Relaxed structures from a DFT study of these cases:
- bis(ethylcyclopentadienyl)ruthenium adsorbed on a full inhibitor layer of trimethoxy(propyl)silane (bound by Si(nPr)(OMe)3 + H* → SiC5H13O2* + CH4O; 2.3 per nm²) on hydroxylated monoclinic ZrO2(-111), with 4.5 bridging OH per nm²
- the reaction O-H* + Ru(EtCp)2 → O-Ru(EtCp)* + EtCpH (Ru(EtCp)2 = bis(ethylcyclopentadienyl)ruthenium) at a full inhibitor layer of trimethoxy(propyl)silane (bound by Si(nPr)(OMe)3 + H* → SiC5H13O2* + CH4O; 2.3 per nm²) on hydroxylated monoclinic ZrO2(-111), with 4.5 bridging OH per nm²
- the reaction [C5H13O2Si]* + Ru(EtCp)2 → EtCp* + [C5H13O2Si]Ru(EtCp)* (Ru(EtCp)2 = bis(ethylcyclopentadienyl)ruthenium) at a full inhibitor layer of trimethoxy(propyl)silane (bound by Si(nPr)(OMe)3 + H* → SiC5H13O2* + CH4O; 2.3 per nm²) on hydroxylated monoclinic ZrO2(-111), with 4.5 bridging OH per nm²
- bis(ethylcyclopentadienyl)ruthenium adsorbed on a full inhibitor layer of trimethoxy(propyl)silane (bound by Si(nPr)(OMe)3 + H* → SiC5H13O2* + CH4O; 2.3 per nm²), less one molecule per cell, on hydroxylated monoclinic ZrO2(-111), with 4.5 bridging OH per nm²
- the reaction O-H* + Ru(EtCp)2 → O-Ru(EtCp)* + EtCpH (Ru(EtCp)2 = bis(ethylcyclopentadienyl)ruthenium) at a full inhibitor layer of trimethoxy(propyl)silane (bound by Si(nPr)(OMe)3 + H* → SiC5H13O2* + CH4O; 2.3 per nm²), less one molecule per cell, on hydroxylated monoclinic ZrO2(-111), with 4.5 bridging OH per nm²
- the reaction O-[C5H13O2Si]* + Ru(EtCp)2 → O-Ru(EtCp)* + [C5H13O2Si]EtCp* (Ru(EtCp)2 = bis(ethylcyclopentadienyl)ruthenium) at a full inhibitor layer of trimethoxy(propyl)silane (bound by Si(nPr)(OMe)3 + H* → SiC5H13O2* + CH4O; 2.3 per nm²), less one molecule per cell, on hydroxylated monoclinic ZrO2(-111), with 4.5 bridging OH per nm²

They can include metastable forms and reference structures, such as a clean host or a free molecule. Learned potentials proposed many of the starting structures, and made any amorphous part.

A slab (C15H48O84Si3Zr36), relaxed in r2SCAN+rVV10 with the first 45 atoms held:
186
Lattice="11.9703 0 0 -4.9808 11.1149 0 0 0 30" pbc="T T F"
H 0.136 2.003 6.001
H 6.455 5.707 6.001
H 0.808 9.414 6
H 7.439 2.711 6.131
H 1.79 6.416 6.131
H -3.862 10.115 6.135
O -0.314 2.757 6.399
O 6.005 6.461 6.4
O 0.357 10.167 6.4
O 7.946 3.331 6.665
O 2.297 7.037 6.664
O -3.355 10.739 6.665
O 10.665 0.424 7.316
O 5.014 4.129 7.315
O -0.636 7.834 7.316
O 4.149 0.677 7.63
O 8.146 0.699 7.563
Zr 9.684 2.355 7.648
O -1.501 4.382 7.631
O 2.496 4.404 7.561
Zr 4.033 6.059 7.648
O -3.155 8.109 7.562
O 4.819 8.087 7.63
Zr -1.617 9.764 7.648
Zr 3.741 2.632 8.046
Zr -1.91 6.337 8.046
Zr 4.411 10.042 8.046
Zr 6.226 0.108 8.101
Zr 0.575 3.813 8.1
Zr 6.894 7.518 8.101
O 1.751 2.014 8.175
O 8.07 5.719 8.178
O 2.42 9.424 8.178
Zr 0.501 0.4 8.405
Zr 6.821 4.106 8.405
Zr 1.17 7.811 8.405
O 5.89 2.14 8.743
O 0.24 5.845 8.743
O 6.559 9.55 8.743
O -0.659 2.231 9.026
O 5.661 5.936 9.027
O 0.01 9.641 9.027
O 8.57 3.07 9.241
O 2.919 6.775 9.241
O -2.731 10.48 9.241
O 3.788 2.987 9.989
O -1.862 6.693 9.989
O 4.458 10.397 9.989
O 6.672 0.174 10.317
O 1.022 3.879 10.317
O 7.342 7.584 10.317
O 0.251 0.317 10.539
O 6.571 4.022 10.539
O 0.92 7.727 10.539
Zr 5.546 2.035 10.862
Zr -0.104 5.74 10.862
Zr 6.216 9.445 10.862
O 4.253 0.467 11.105
O -1.398 4.172 11.105
O 4.922 7.877 11.105
Zr -0.265 2.323 11.155
Zr 6.055 6.028 11.155
Zr 0.404 9.732 11.156
Zr 8.619 3.54 11.267
Zr 2.968 7.244 11.268
Zr -2.682 10.949 11.268
O 9.731 1.737 11.382
O 4.08 5.441 11.382
O -1.57 9.146 11.381
Zr 8.446 0.152 11.58
Zr 2.796 3.857 11.582
Zr -2.854 7.561 11.582
O 1.798 1.854 11.908
O 8.117 5.56 11.908
O 2.466 9.264 11.908
O 7.292 1.98 12.076
O 1.641 5.685 12.077
O -4.008 9.39 12.075
O 4.589 2.996 12.447
O -1.062 6.7 12.448
O 5.259 10.408 12.445
O -0.269 2.662 13.193
O 6.049 6.364 13.193
O 0.397 10.068 13.194
O 8.909 3.594 13.483
O 3.258 7.298 13.485
O -2.391 11.003 13.486
O 8.131 0.048 13.675
O 2.481 3.753 13.678
O -3.169 7.458 13.678
Zr 1.488 1.745 14.056
Zr 7.807 5.449 14.055
Zr 2.156 9.154 14.055
Zr 7.647 2.027 14.307
Zr 1.996 5.732 14.311
Zr -3.655 9.438 14.309
O 0.256 0.161 14.536
O 5.671 1.48 14.481
Zr 4.533 3.271 14.468
O 6.578 3.863 14.537
O 0.021 5.184 14.485
Zr -1.117 6.976 14.47
O 0.927 7.568 14.541
O 6.34 8.891 14.477
Zr 5.202 10.683 14.465
Zr -1.275 3.611 14.728
Zr 5.045 7.32 14.728
Zr -0.603 11.022 14.731
O 9.735 1.653 15.006
O 4.088 5.358 15.01
O -1.565 9.061 15.013
O 3.276 1.73 15.115
O -2.374 5.433 15.115
O 3.946 9.142 15.111
O 0.528 2.771 15.694
O 6.848 6.475 15.69
O 1.2 10.18 15.69
H 1.079 3.48 16.084
H 7.394 7.179 16.094
H 1.75 10.889 16.083
O 7.711 1.403 16.288
O 2.062 5.111 16.293
O -3.596 8.834 16.291
O 10.233 0.11 16.749
O 4.59 3.817 16.745
O -1.084 7.518 16.746
Si 9.252 1.537 16.843
O 9.919 3.155 16.787
Si 3.608 5.246 16.838
O 4.259 6.872 16.777
Si -2.052 8.955 16.841
O -1.376 10.57 16.783
H 6.168 2.641 17.344
H 0.451 6.286 17.342
H 6.825 10.047 17.363
H 4.201 1.29 17.463
H -1.787 5.062 17.462
H 4.769 8.735 17.454
H 0.086 0.675 17.567
C 5.682 3.57 17.641
H 6.413 4.382 17.566
C 6.341 10.981 17.649
C -0.073 7.173 17.7
H 0.65 7.991 17.784
C 3.771 0.375 17.867
C -1.787 4.051 17.871
C 4.357 7.81 17.854
H 2.805 0.619 18.31
H -0.813 3.824 18.312
H 3.368 8.025 18.26
H 2.351 11.113 18.442
H 1.701 3.719 18.459
H 7.807 7.679 18.506
H 9.409 3.976 18.631
H 5.005 7.419 18.64
H -0.548 11.068 18.625
C 8.884 1.47 18.707
H 5.322 3.489 18.669
C 3.264 5.183 18.707
H -0.518 6.974 18.678
C -2.406 8.899 18.708
H 5.98 10.914 18.677
H -2.724 6.755 18.839
H 8.202 2.304 18.921
H 2.599 6.027 18.936
H 3.216 3.037 18.986
H -2.981 9.798 18.964
H 3.864 10.437 18.988
C 8.173 0.177 19.12
C 2.551 3.894 19.128
C -3.246 7.681 19.105
H 4.15 5.334 19.336
H -1.506 8.947 19.334
H 9.755 1.635 19.353
C 7.667 0.204 20.557
C 2.064 3.923 20.572
C 8.365 7.656 20.585
H 6.957 1.023 20.701
H 1.359 4.744 20.725
H 7.751 6.788 20.842
H 2.183 10.388 20.83
H 1.562 2.993 20.852
H 7.807 8.554 20.862
H -2.707 7.628 21.208
H 8.49 0.359 21.26
H 2.896 4.075 21.264

A slab (C24H54O82RuSi2Zr36), relaxed in r2SCAN+rVV10 with the first 45 atoms held:
199
Lattice="11.9703 0 0 -4.9808 11.1149 0 0 0 30" pbc="T T F"
H 0.136 2.003 6.001
H 6.455 5.707 6.001
H 0.808 9.414 6
H 7.439 2.711 6.131
H 1.79 6.416 6.131
H -3.862 10.115 6.135
O -0.314 2.757 6.399
O 6.005 6.461 6.4
O 0.357 10.167 6.4
O 7.946 3.331 6.665
O 2.297 7.037 6.664
O -3.355 10.739 6.665
O 10.665 0.424 7.316
O 5.014 4.129 7.315
O -0.636 7.834 7.316
O 4.149 0.677 7.63
O 8.146 0.699 7.563
Zr 9.684 2.355 7.648
O -1.501 4.382 7.631
O 2.496 4.404 7.561
Zr 4.033 6.059 7.648
O -3.155 8.109 7.562
O 4.819 8.087 7.63
Zr -1.617 9.764 7.648
Zr 3.741 2.632 8.046
Zr -1.91 6.337 8.046
Zr 4.411 10.042 8.046
Zr 6.226 0.108 8.101
Zr 0.575 3.813 8.1
Zr 6.894 7.518 8.101
O 1.751 2.014 8.175
O 8.07 5.719 8.178
O 2.42 9.424 8.178
Zr 0.501 0.4 8.405
Zr 6.821 4.106 8.405
Zr 1.17 7.811 8.405
O 5.89 2.14 8.743
O 0.24 5.845 8.743
O 6.559 9.55 8.743
O -0.659 2.231 9.026
O 5.661 5.936 9.027
O 0.01 9.641 9.027
O 8.57 3.07 9.241
O 2.919 6.775 9.241
O -2.731 10.48 9.241
O 3.789 2.986 9.988
O -1.864 6.694 9.991
O 4.457 10.399 9.993
O 6.672 0.172 10.318
O 1.017 3.877 10.31
O 7.345 7.585 10.314
O 0.251 0.316 10.541
O 6.572 4.017 10.536
O 0.918 7.731 10.538
Zr 5.554 2.027 10.851
Zr -0.105 5.744 10.869
Zr 6.212 9.445 10.868
O 4.257 0.472 11.12
O -1.395 4.169 11.116
Zr 6.06 6.024 11.124
O 4.922 7.875 11.099
Zr -0.265 2.318 11.161
Zr 0.406 9.731 11.163
Zr 8.624 3.531 11.269
Zr 2.961 7.242 11.271
Zr -2.683 10.954 11.27
O 9.733 1.73 11.387
O 4.087 5.442 11.376
O -1.572 9.154 11.383
Zr 8.452 0.14 11.6
Zr 2.775 3.875 11.564
Zr -2.85 7.565 11.588
O 1.8 1.861 11.908
O 8.124 5.552 11.904
O 2.465 9.262 11.917
O 7.294 1.971 12.076
O 1.641 5.687 12.065
O -4.003 9.393 12.077
O 4.586 3.025 12.429
O -1.059 6.72 12.449
O 5.252 10.395 12.459
O -0.272 2.64 13.198
O 6.087 6.398 13.152
O 0.393 10.045 13.204
O 8.903 3.596 13.49
O 3.245 7.28 13.466
O -2.387 11.029 13.503
O 8.135 0.022 13.707
O 2.466 3.761 13.661
O -3.171 7.447 13.687
Zr 1.487 1.751 14.071
Zr 7.841 5.449 14.051
Zr 2.157 9.138 14.072
Zr 7.638 2.029 14.321
Zr -3.662 9.441 14.311
O 5.661 1.497 14.426
Zr 4.528 3.323 14.389
O 0.021 5.169 14.436
Zr 2.036 5.706 14.383
O 0.247 0.153 14.533
O 6.57 3.888 14.543
Zr -1.095 6.965 14.479
O 6.34 8.868 14.465
Zr 5.198 10.64 14.501
Zr 5.049 7.234 14.643
O 0.943 7.553 14.582
Zr -1.267 3.597 14.736
Zr -0.596 11.044 14.726
O 9.718 1.645 15.009
O 4.126 5.354 14.992
O -1.574 9.066 15.007
O 3.295 1.799 15.139
O -2.369 5.426 15.13
O 3.95 9.042 15.155
O 0.526 2.77 15.695
O 6.796 6.47 15.698
O 1.207 10.198 15.686
H 1.05 3.509 16.089
H 7.34 7.182 16.09
H 1.75 10.893 16.108
O 7.679 1.47 16.297
O 1.813 5.105 16.341
O -3.609 8.865 16.298
O 10.215 0.114 16.725
Si 9.23 1.543 16.848
O 9.942 3.138 16.805
O -1.12 7.529 16.751
Si -2.056 8.982 16.829
O -1.342 10.584 16.761
H 6.126 4.56 16.914
H 2.597 5.157 16.906
H 3.618 3.506 17.2
H 2.931 7.378 17.231
H 6.783 10.016 17.317
H 0.444 6.357 17.378
H 4.707 1.065 17.497
H -2.036 5.026 17.593
C -0.143 7.199 17.744
C 6.169 10.818 17.729
C 3.925 0.379 17.828
C 5.652 4.247 17.832
H 5.484 8.081 17.797
C -1.715 4.024 17.883
H 0.524 8.051 17.904
H -0.166 0.541 17.985
C 4.328 3.733 17.984
H -0.633 4.019 18.049
H 3.032 0.955 18.075
C 3.409 7.335 18.199
C 4.745 7.726 18.501
H 3.475 10.373 18.462
H 7.04 0.269 18.552
H 5.648 10.468 18.622
C 8.864 1.391 18.705
H -2.799 6.834 18.739
H -0.628 6.936 18.688
H 7.752 7.836 18.702
C -2.38 8.965 18.702
H -0.698 10.955 18.705
H 9.744 3.717 18.792
C 8.035 0.126 18.983
H 8.268 2.256 19.023
H -2.926 9.881 18.964
C 6.235 4.323 19.133
Ru 4.489 5.627 19.068
C -3.22 7.762 19.144
H 9.762 1.392 19.336
H 7.227 4.69 19.349
H -1.461 8.997 19.3
C 4.099 3.499 19.374
C 2.778 6.944 19.419
H 1.762 6.596 19.519
H 3.193 3.101 19.809
C 4.934 7.585 19.91
C 5.281 3.856 20.097
C 3.715 7.105 20.489
H 5.841 7.81 20.453
C 2.926 10.912 20.466
H 2.301 10.029 20.627
C -3.33 7.64 20.658
H 3.906 10.707 20.907
H 7.465 0.633 21.016
H 8.033 6.782 20.954
H -2.342 7.523 21.113
H -3.779 8.539 21.091
C 5.494 3.663 21.565
H 5.731 2.606 21.742
H 7.568 4.289 21.711
H 2.459 4.99 21.739
H 1.347 6.351 21.869
C 3.446 6.906 21.947
H 6.399 5.584 21.967
H 4.552 3.851 22.088
C 6.599 4.528 22.154
C 2.294 5.949 22.233
H 4.358 6.55 22.433
H 3.225 7.882 22.397
H 6.682 4.378 23.231
H 2.187 5.775 23.304

A slab (C24H54O82RuSi2Zr36), relaxed in r2SCAN+rVV10 with the first 45 atoms held:
199
Lattice="11.9703 0 0 -4.9808 11.1149 0 0 0 30" pbc="T T F"
H 0.136 2.003 6.001
H 6.455 5.707 6.001
H 0.808 9.414 6
H 7.439 2.711 6.131
H 1.79 6.416 6.131
H -3.862 10.115 6.135
O -0.314 2.757 6.399
O 6.005 6.461 6.4
O 0.357 10.167 6.4
O 7.946 3.331 6.665
O 2.297 7.037 6.664
O -3.355 10.739 6.665
O 10.665 0.424 7.316
O 5.014 4.129 7.315
O -0.636 7.834 7.316
O 4.149 0.677 7.63
O 8.146 0.699 7.563
Zr 9.684 2.355 7.648
O -1.501 4.382 7.631
O 2.496 4.404 7.561
Zr 4.033 6.059 7.648
O -3.155 8.109 7.562
O 4.819 8.087 7.63
Zr -1.617 9.764 7.648
Zr 3.741 2.632 8.046
Zr -1.91 6.337 8.046
Zr 4.411 10.042 8.046
Zr 6.226 0.108 8.101
Zr 0.575 3.813 8.1
Zr 6.894 7.518 8.101
O 1.751 2.014 8.175
O 8.07 5.719 8.178
O 2.42 9.424 8.178
Zr 0.501 0.4 8.405
Zr 6.821 4.106 8.405
Zr 1.17 7.811 8.405
O 5.89 2.14 8.743
O 0.24 5.845 8.743
O 6.559 9.55 8.743
O -0.659 2.231 9.026
O 5.661 5.936 9.027
O 0.01 9.641 9.027
O 8.57 3.07 9.241
O 2.919 6.775 9.241
O -2.731 10.48 9.241
O 3.79 2.986 9.988
O -1.863 6.693 9.99
O 4.455 10.399 9.994
O 6.673 0.173 10.319
O 1.017 3.877 10.31
O 7.344 7.585 10.314
O 0.251 0.317 10.54
O 6.571 4.015 10.536
O 0.919 7.732 10.538
Zr 5.556 2.027 10.852
Zr -0.104 5.743 10.868
Zr 6.209 9.446 10.868
O 4.257 0.473 11.118
O -1.395 4.169 11.118
Zr 6.06 6.024 11.124
O 4.922 7.876 11.101
Zr -0.265 2.318 11.159
Zr 0.405 9.732 11.164
Zr 8.623 3.529 11.271
Zr 2.96 7.242 11.272
Zr -2.682 10.956 11.268
O 9.732 1.731 11.385
O 4.087 5.442 11.375
O -1.572 9.155 11.383
Zr 8.45 0.142 11.603
Zr 2.775 3.875 11.565
Zr -2.85 7.565 11.584
O 1.8 1.861 11.907
O 8.125 5.551 11.902
O 2.464 9.263 11.92
O 7.293 1.97 12.083
O 1.641 5.687 12.063
O -4.004 9.395 12.075
O 4.59 3.022 12.432
O -1.057 6.721 12.446
O 5.252 10.4 12.459
O -0.27 2.638 13.197
O 6.085 6.393 13.151
O 0.392 10.052 13.206
O 8.902 3.594 13.492
O 3.245 7.281 13.467
O -2.389 11.029 13.501
O 8.133 0.022 13.712
O 2.467 3.762 13.66
O -3.17 7.447 13.678
Zr 7.84 5.449 14.05
Zr 1.486 1.75 14.068
Zr 2.155 9.139 14.073
Zr 7.642 2.024 14.336
Zr -3.665 9.438 14.302
O 5.665 1.495 14.45
Zr 4.533 3.323 14.389
O 0.023 5.169 14.434
Zr 2.037 5.705 14.384
O 0.25 0.151 14.541
Zr -1.094 6.968 14.474
O 6.336 8.868 14.452
Zr 5.196 10.64 14.502
O 6.574 3.884 14.553
Zr 5.05 7.234 14.643
O 0.943 7.553 14.577
Zr -1.267 3.6 14.731
Zr -0.604 11.043 14.733
O 9.726 1.645 15.008
O 4.129 5.352 14.989
O -1.574 9.065 15.007
O 3.294 1.8 15.131
O -2.367 5.433 15.122
O 3.948 9.044 15.155
O 0.527 2.768 15.696
O 6.798 6.473 15.692
O 1.188 10.185 15.694
H 1.047 3.507 16.094
H 7.346 7.189 16.077
H 1.735 10.875 16.12
O 7.7 1.447 16.317
O 1.816 5.118 16.344
O -3.623 8.815 16.277
O 10.227 0.109 16.73
O 9.932 3.157 16.787
O -1.11 7.535 16.752
Si -2.08 8.969 16.823
O -1.43 10.6 16.755
Si 9.25 1.544 16.859
H 6.184 4.585 16.949
H 2.597 5.179 16.912
H 3.658 3.566 17.169
H 2.972 7.429 17.198
H 6.824 10.032 17.288
H 0.494 6.418 17.38
H 4.326 1.214 17.543
H -1.72 5.057 17.462
C -0.093 7.269 17.726
C 6.249 10.867 17.688
C 3.578 0.467 17.799
H -0.062 0.598 17.84
H 0.563 8.138 17.824
H 5.531 8.11 17.773
H 2.604 0.956 17.873
C -1.719 4.044 17.864
C 5.685 4.279 17.855
C 4.352 3.779 17.971
H 6.411 0.559 18.224
C 3.446 7.386 18.168
H -0.731 3.801 18.264
C 4.785 7.765 18.474
H 3.589 10.419 18.532
H 5.792 10.582 18.637
H 3.85 0.009 18.747
C 8.98 1.448 18.736
H 9.504 3.972 18.653
H -2.696 6.772 18.726
H -0.544 7.042 18.696
H 7.793 7.681 18.673
C -2.417 8.927 18.694
H 8.337 2.285 19.033
H -3.028 9.801 18.954
Ru 4.502 5.672 19.055
C -3.18 7.67 19.125
C 8.294 0.139 19.187
C 6.775 0.253 19.204
C 6.231 4.35 19.172
H 9.92 1.59 19.281
H -1.505 9.022 19.298
C 4.081 3.548 19.355
H 7.219 4.709 19.418
C 2.804 7.01 19.387
H 1.785 6.672 19.485
H 1.326 10.415 19.467
H 3.16 3.159 19.764
H 6.443 1.009 19.922
C 4.965 7.63 19.885
C 5.246 3.895 20.109
H 3.661 10.971 20.187
H 5.872 7.845 20.431
C 3.737 7.168 20.461
C -3.3 7.543 20.639
H 8.101 6.658 20.93
H -2.312 7.474 21.103
H 8.175 8.42 21.067
C 5.417 3.704 21.584
H 2.436 5.08 21.715
H 5.617 2.641 21.773
H 7.506 4.259 21.783
H 1.347 6.461 21.828
C 3.454 6.981 21.919
H 6.379 5.599 21.99
H 4.469 3.924 22.084
C 6.534 4.538 22.194
C 2.285 6.046 22.202
H 4.357 6.612 22.414
H 3.246 7.963 22.363
H 6.58 4.399 23.275
H 2.167 5.881 23.273

A slab (C24H54O82RuSi2Zr36), relaxed in r2SCAN+rVV10 with the first 45 atoms held:
199
Lattice="11.9703 0 0 -4.9808 11.1149 0 0 0 30" pbc="T T F"
H 0.136 2.003 6.001
H 6.455 5.707 6.001
H 0.808 9.414 6
H 7.439 2.711 6.131
H 1.79 6.416 6.131
H -3.862 10.115 6.135
O -0.314 2.757 6.399
O 6.005 6.461 6.4
O 0.357 10.167 6.4
O 7.946 3.331 6.665
O 2.297 7.037 6.664
O -3.355 10.739 6.665
O 10.665 0.424 7.316
O 5.014 4.129 7.315
O -0.636 7.834 7.316
O 4.149 0.677 7.63
O 8.146 0.699 7.563
Zr 9.684 2.355 7.648
O -1.501 4.382 7.631
O 2.496 4.404 7.561
Zr 4.033 6.059 7.648
O -3.155 8.109 7.562
O 4.819 8.087 7.63
Zr -1.617 9.764 7.648
Zr 3.741 2.632 8.046
Zr -1.91 6.337 8.046
Zr 4.411 10.042 8.046
Zr 6.226 0.108 8.101
Zr 0.575 3.813 8.1
Zr 6.894 7.518 8.101
O 1.751 2.014 8.175
O 8.07 5.719 8.178
O 2.42 9.424 8.178
Zr 0.501 0.4 8.405
Zr 6.821 4.106 8.405
Zr 1.17 7.811 8.405
O 5.89 2.14 8.743
O 0.24 5.845 8.743
O 6.559 9.55 8.743
O -0.659 2.231 9.026
O 5.661 5.936 9.027
O 0.01 9.641 9.027
O 8.57 3.07 9.241
O 2.919 6.775 9.241
O -2.731 10.48 9.241
O 3.789 2.987 9.988
O -1.863 6.695 9.991
O 4.456 10.4 9.992
O 6.672 0.171 10.318
O 1.017 3.878 10.31
O 7.345 7.585 10.314
O 0.251 0.317 10.54
O 6.571 4.017 10.536
O 0.919 7.731 10.538
Zr 5.554 2.027 10.852
Zr -0.105 5.743 10.869
Zr 6.211 9.445 10.867
O 4.257 0.472 11.12
O -1.395 4.169 11.113
Zr 6.06 6.024 11.124
O 4.921 7.876 11.097
Zr -0.265 2.318 11.161
Zr 0.406 9.731 11.164
Zr 8.624 3.53 11.268
Zr 2.96 7.242 11.272
Zr -2.683 10.955 11.269
O 9.733 1.73 11.388
O 4.086 5.442 11.376
O -1.571 9.154 11.385
Zr 8.45 0.14 11.599
Zr 2.774 3.875 11.565
Zr -2.849 7.565 11.587
O 1.799 1.862 11.909
O 8.126 5.552 11.903
O 2.464 9.262 11.919
O 7.294 1.971 12.074
O 1.639 5.687 12.069
O -4.002 9.395 12.074
O 4.584 3.024 12.429
O -1.059 6.715 12.45
O 5.25 10.395 12.455
O 6.086 6.398 13.15
O -0.27 2.648 13.199
O 0.393 10.046 13.207
O 8.906 3.594 13.489
O 3.246 7.279 13.466
O -2.385 11.032 13.504
O 8.135 0.022 13.707
O 2.468 3.762 13.663
O -3.169 7.448 13.687
Zr 7.842 5.45 14.048
Zr 1.487 1.753 14.072
Zr 2.156 9.138 14.075
Zr 7.637 2.03 14.319
Zr -3.664 9.445 14.307
O 5.66 1.498 14.423
Zr 4.527 3.322 14.39
Zr 2.036 5.707 14.386
O 0.244 0.157 14.522
O 6.568 3.891 14.53
O 0.024 5.171 14.456
Zr -1.097 6.966 14.48
O 6.337 8.871 14.456
Zr 5.196 10.642 14.497
Zr 5.05 7.238 14.641
O 0.942 7.552 14.581
Zr -1.267 3.595 14.741
Zr -0.596 11.045 14.731
O 9.718 1.642 15.012
O 4.128 5.356 14.998
O -1.574 9.068 15.01
O 3.296 1.8 15.145
O -2.369 5.422 15.131
O 3.95 9.041 15.158
O 0.527 2.768 15.696
O 6.801 6.481 15.689
O 1.206 10.2 15.687
H 1.057 3.503 16.089
H 7.338 7.193 16.091
H 1.748 10.895 16.111
O 7.674 1.473 16.292
O 1.834 5.086 16.349
O -3.617 8.886 16.291
O 10.201 0.1 16.717
O -1.138 7.525 16.739
Si 9.225 1.535 16.846
O 9.946 3.125 16.81
H 5.978 4.694 16.776
Si -2.064 8.985 16.824
O -1.342 10.582 16.769
H 2.646 5.102 16.873
H 6.663 9.888 17.328
H 0.352 6.277 17.384
H 4.723 1.043 17.525
H 3.643 3.448 17.477
H -2.092 4.989 17.649
H 4.895 8.144 17.665
C 6.088 10.717 17.74
C 3.935 0.36 17.847
C 5.694 4.344 17.754
H 2.456 7.009 17.82
C -0.243 7.105 17.768
C -1.701 4 17.891
H 11.769 0.388 18.038
H -0.613 4.051 17.994
H 0.426 7.928 18.034
H 3.048 0.941 18.105
C 4.46 3.725 18.131
H 3.371 10.385 18.38
C 4.454 7.7 18.546
H 6.979 0.327 18.561
H -2.901 6.826 18.635
C 3.157 7.112 18.634
H 7.693 7.88 18.635
H 5.517 10.384 18.608
C 8.848 1.375 18.701
H -0.792 6.789 18.659
C -2.403 8.941 18.695
H -0.693 10.92 18.716
H 9.831 3.642 18.82
C 6.488 4.475 18.932
C 7.981 0.128 18.953
H 8.277 2.253 19.027
H 7.472 4.919 18.979
H -2.926 9.865 18.975
C -3.287 7.75 19.082
Ru 4.652 5.617 19.189
H 9.743 1.34 19.334
H -1.493 8.929 19.308
C 4.504 3.473 19.539
H 1.141 5.581 19.75
C 5.043 7.659 19.847
C 5.763 3.936 20.044
C 2.935 6.692 19.987
H 3.717 3.017 20.122
H 6.017 8.034 20.116
C 2.907 10.848 20.421
C 1.684 6.095 20.549
H 0.498 7.92 20.499
C 8.56 7.559 20.589
H 2.279 9.964 20.56
C 4.107 7.045 20.733
H 7.889 6.733 20.84
H 3.895 10.612 20.827
H 7.469 0.546 21.022
H -2.435 7.354 21.036
H 8.172 8.463 21.067
C 0.79 7.146 21.211
H 1.949 5.33 21.285
C 6.283 3.803 21.442
H 6.939 2.923 21.481
H -0.119 6.692 21.612
H 6.921 4.662 21.664
H 4.254 6.878 21.791
H 1.314 7.637 22.033
H 4.618 2.754 22.361
C 5.199 3.667 22.502
H 4.509 4.512 22.456
H 5.634 3.63 23.501
